Relaxed structures: Im-3m Li(110) on F-43m NiMnSb(110)

6 cells of Li(110) on 2 of NiMnSb(110), with [1-1-1] along [001]; the film is strained by −2.5% and −2.5% in the plane and +1.6% along its normal. The learned potential PET-MAD placed the film on the substrate, for up to three pairs of terminations. DFT then relaxed up to 6 Å on each side of the interface, with the rest of the substrate held and the rest of the film rigid, and the same atoms of each slab alone.

The interface (Li30Mn12Ni12Sb12), relaxed in r2SCAN+rVV10:
66
Lattice="0 5.8666 0 -8.2965 0 0 0 0 35.84" pbc="T T F"
Sb -6.222 0 6.707
Sb -2.074 0 6.707
Ni -4.148 1.467 6.707
Ni 0 1.467 6.707
Mn -6.222 2.933 6.707
Mn -2.074 2.933 6.707
Mn -4.148 0 8.781
Mn 0 0 8.781
Sb -4.148 2.933 8.781
Sb 0 2.933 8.781
Ni -6.222 4.4 8.781
Ni -2.074 4.4 8.781
Sb -6.222 0 10.855
Sb -2.074 0 10.855
Ni -4.148 1.467 10.855
Ni 0 1.467 10.855
Mn -6.222 2.933 10.855
Mn -2.074 2.933 10.855
Mn -8.294 0.01 12.944
Mn -4.15 0.005 12.944
Sb -8.295 2.942 12.933
Sb -4.149 2.944 12.926
Ni -6.224 4.413 12.94
Ni -2.072 4.408 12.936
Sb -6.228 0.014 15.031
Sb -2.061 0.007 15.013
Ni -8.293 1.485 15.009
Ni -4.148 1.473 14.985
Mn -2.068 2.939 15.035
Mn -6.23 2.964 15.04
Mn -4.088 5.84 17.019
Sb -4.179 2.956 17.066
Ni -2.057 4.397 17.096
Ni -6.237 4.481 17.147
Mn -0.031 5.859 17.067
Sb -8.274 2.893 17.172
Li -5.863 1.349 18.628
Li -2.289 2.164 18.719
Li -4.929 4.261 19.382
Li -7.748 4.395 19.389
Li -2.201 5.177 19.449
Li -8.242 1.456 19.685
Li -3.792 1.437 21.396
Li -1.068 3.314 21.839
Li -6.501 5.65 21.786
Li -6.511 2.72 21.886
Li -1.057 0.364 22.019
Li -3.755 4.362 22.058
Li -5.147 0.484 24.322
Li -7.912 1.461 24.322
Li -2.381 2.439 24.322
Li -5.147 3.417 24.322
Li -7.912 4.395 24.322
Li -2.381 5.372 24.322
Li -0.992 0.479 26.762
Li -3.757 1.457 26.762
Li -6.523 2.435 26.762
Li -0.992 3.413 26.762
Li -3.757 4.39 26.762
Li -6.523 5.368 26.762
Li -5.146 0.486 29.148
Li -7.911 1.464 29.148
Li -2.38 2.442 29.148
Li -5.146 3.42 29.148
Li -7.911 4.397 29.148
Li -2.38 5.375 29.148

The strained slab of Im-3m Li(110) alone (Li30), relaxed in r2SCAN+rVV10:
30
Lattice="0 5.8666 0 -8.2965 0 0 0 0 23.04" pbc="T T F"
Li -5.154 0.473 6.696
Li -7.919 1.451 6.696
Li -2.388 2.428 6.696
Li -5.154 3.406 6.696
Li -7.919 4.384 6.696
Li -2.388 5.362 6.696
Li -1.001 0.468 9.081
Li -3.766 1.446 9.081
Li -6.532 2.424 9.081
Li -1.001 3.401 9.081
Li -3.766 4.379 9.081
Li -6.532 5.357 9.081
Li -5.154 0.469 11.517
Li -7.92 1.447 11.517
Li -2.389 2.424 11.517
Li -5.154 3.402 11.517
Li -7.92 4.38 11.517
Li -2.389 5.358 11.517
Li -0.999 0.465 13.957
Li -3.764 1.442 13.957
Li -6.53 2.42 13.957
Li -0.999 3.398 13.957
Li -3.764 4.375 13.957
Li -6.53 5.353 13.957
Li -5.153 0.471 16.344
Li -7.918 1.449 16.344
Li -2.387 2.427 16.344
Li -5.153 3.405 16.344
Li -7.918 4.383 16.344
Li -2.387 5.36 16.344
